Computed properties of PoGa2Te4 (I4/m)

This crystal was derived from PoGa2Se4 (I4/m; itself a constructed crystal) by replacing Se by Te.

r2SCAN: meta-GGA DFT (our DFT code), gave the structure
HSE06: hybrid DFT (VASP), at the r2SCAN geometry
PBEsol: plane-wave DFT (our DFT code), relaxed for itself

Computing times, on virtual CPUs of a shared AMD EPYC server
Method | k-points | One run
r2SCAN (our DFT code) | 6×6×6 | 76 s on 1 CPU
PBEsol (our DFT code) | 6×6×6 | 64 s on 1 CPU
r2SCAN+D3(BJ) (our DFT code) | 6×6×6 | 34 s on 1 CPU
TASK (VASP) | 6×6×6 | not given
HSE06 (VASP) | 3×3×3 | not given
DD-RSH-CAM (VASP) | 3×3×3 | not given
One run is the wall time to compute the 7-atom cell from scratch, at fixed geometry with those k-points, plus any analysis of its bands, orbitals and charges, which differs between methods. One run of DD-RSH-CAM (VASP) leaves out the run for its permittivity.

Spin-orbit coupling is left out of the properties listed below, though the crystal holds Te. Spin-orbit coupling splits the 6p bands of Po by 2 eV or more, so the gaps, masses and densities of states of a method without it are rough.

The crystal is tetragonal (I4/m). Its primitive cell in POSCAR format:
PoGa2Te4
1.0
-4.1231 4.1231 3.4577
4.1231 -4.1231 3.4577
4.1231 4.1231 -3.4577
Ga Te Po
2 4 1
Direct
0.75 0.25 0.5
0.25 0.75 0.5
0.3321 0.1768 0.5089
0.6679 0.8232 0.4911
0.1768 0.6679 0.8446
0.8232 0.3321 0.1554
0 0 0

At 0 K, r2SCAN finds no imaginary vibration at the zone centre.

Band gap (eV): r2SCAN gives 1.39, HSE06 gives 1.74, PBEsol gives 0.86
Formation energy (eV/atom): r2SCAN gives −0.331, PBEsol gives −0.231
Volume per atom (Å³): r2SCAN gives 33.59, PBEsol gives 30.82
Mean static permittivity: r2SCAN gives 17.9
Bulk modulus (GPa): PBEsol gives 22
Harmonic-mean electron mass (m_e): r2SCAN gives 0.210, PBEsol gives 0.158

In r2SCAN the conduction edge is mainly Te p and Ga s. The machine-learned potential PET-MAD-S 1.6+D3(BJ) has no result, as it shrinks the cell's volume by over 3%, and such a cell with this element isn't given.